Relaxed structures: NaSr2SiI

A uniaxial stress strained NaSr2SiI along [001]. Positive strain is tensile. Indices refer to the conventional cell of the ordered crystal (P4mm). The atoms and the rest of the lattice relaxed, so that the only stress is the imposed one.

NaSr2SiI (P4mm), relaxed in PBEsol+D3(BJ) (Quantum ESPRESSO):
{"group": "P4mm", "cell": {"a": 5.967, "c": 5.511}, "sites": [["I", "1a", 0, 0, 0.0785], ["Na", "1b", 0.5, 0.5, 0.2171], ["Si", "1b", 0.5, 0.5, 0.7054], ["Sr", "2c", 0, 0.5, 0.7761]]}

NaSr2SiI (P4mm), -2% uniaxial strain along [001], relaxed in PBEsol (VASP):
{"group": "P4mm", "cell": {"a": 6.081, "c": 5.575}, "sites": [["I", "1a", 0, 0, 0.057], ["Na", "1b", 0.5, 0.5, 0.2253], ["Si", "1b", 0.5, 0.5, 0.7153], ["Sr", "2c", 0, 0.5, 0.7777]]}

NaSr2SiI (P4mm), -2% uniaxial strain along [001], relaxed in r2SCAN (GPAW):
{"group": "P4mm", "cell": {"a": 6.157, "c": 5.625}, "sites": [["I", "1a", 0, 0, 0.0594], ["Na", "1b", 0.5, 0.5, 0.2253], ["Si", "1b", 0.5, 0.5, 0.7143], ["Sr", "2c", 0, 0.5, 0.777]]}

NaSr2SiI (P4mm), -1% uniaxial strain along [001], relaxed in PBEsol (VASP):
{"group": "P4mm", "cell": {"a": 6.08, "c": 5.631}, "sites": [["I", "1a", 0, 0, 0.0545], ["Na", "1b", 0.5, 0.5, 0.2263], ["Si", "1b", 0.5, 0.5, 0.7155], ["Sr", "2c", 0, 0.5, 0.7784]]}

NaSr2SiI (P4mm), -1% uniaxial strain along [001], relaxed in r2SCAN (GPAW):
{"group": "P4mm", "cell": {"a": 6.156, "c": 5.683}, "sites": [["I", "1a", 0, 0, 0.0568], ["Na", "1b", 0.5, 0.5, 0.2265], ["Si", "1b", 0.5, 0.5, 0.7146], ["Sr", "2c", 0, 0.5, 0.7776]]}

NaSr2SiI (P4mm), +1% uniaxial strain along [001], relaxed in PBEsol (VASP):
{"group": "P4mm", "cell": {"a": 6.075, "c": 5.745}, "sites": [["I", "1a", 0, 0, 0.0503], ["Na", "1b", 0.5, 0.5, 0.228], ["Si", "1b", 0.5, 0.5, 0.7155], ["Sr", "2c", 0, 0.5, 0.7796]]}

NaSr2SiI (P4mm), +1% uniaxial strain along [001], relaxed in r2SCAN (GPAW):
{"group": "P4mm", "cell": {"a": 6.151, "c": 5.798}, "sites": [["I", "1a", 0, 0, 0.0527], ["Na", "1b", 0.5, 0.5, 0.2286], ["Si", "1b", 0.5, 0.5, 0.7145], ["Sr", "2c", 0, 0.5, 0.7786]]}

NaSr2SiI (P4mm), +2% uniaxial strain along [001], relaxed in PBEsol (VASP):
{"group": "P4mm", "cell": {"a": 6.073, "c": 5.802}, "sites": [["I", "1a", 0, 0, 0.0481], ["Na", "1b", 0.5, 0.5, 0.2292], ["Si", "1b", 0.5, 0.5, 0.7156], ["Sr", "2c", 0, 0.5, 0.7801]]}

NaSr2SiI (P4mm), +2% uniaxial strain along [001], relaxed in PBEsol+D3(BJ) (Quantum ESPRESSO):
{"group": "P4mm", "cell": {"a": 5.964, "c": 5.621}, "sites": [["I", "1a", 0, 0, 0.0735], ["Na", "1b", 0.5, 0.5, 0.219], ["Si", "1b", 0.5, 0.5, 0.7055], ["Sr", "2c", 0, 0.5, 0.7775]]}

NaSr2SiI (P4mm), +2% uniaxial strain along [001], relaxed in r2SCAN (GPAW):
{"group": "P4mm", "cell": {"a": 6.148, "c": 5.855}, "sites": [["I", "1a", 0, 0, 0.0508], ["Na", "1b", 0.5, 0.5, 0.2297], ["Si", "1b", 0.5, 0.5, 0.7144], ["Sr", "2c", 0, 0.5, 0.7791]]}

NaSr2SiI (P4mm), +2% uniaxial strain along [001], other dimensions held, relaxed in PBEsol (VASP):
{"group": "P4mm", "cell": {"a": 6.077, "c": 5.802}, "sites": [["I", "1a", 0, 0, 0.0473], ["Na", "1b", 0.5, 0.5, 0.2295], ["Si", "1b", 0.5, 0.5, 0.716], ["Sr", "2c", 0, 0.5, 0.7801]]}

NaSr2SiI (P4mm), +2% uniaxial strain along [001], other dimensions held, relaxed in r2SCAN (GPAW):
{"group": "P4mm", "cell": {"a": 6.153, "c": 5.855}, "sites": [["I", "1a", 0, 0, 0.0499], ["Na", "1b", 0.5, 0.5, 0.2301], ["Si", "1b", 0.5, 0.5, 0.7148], ["Sr", "2c", 0, 0.5, 0.7791]]}
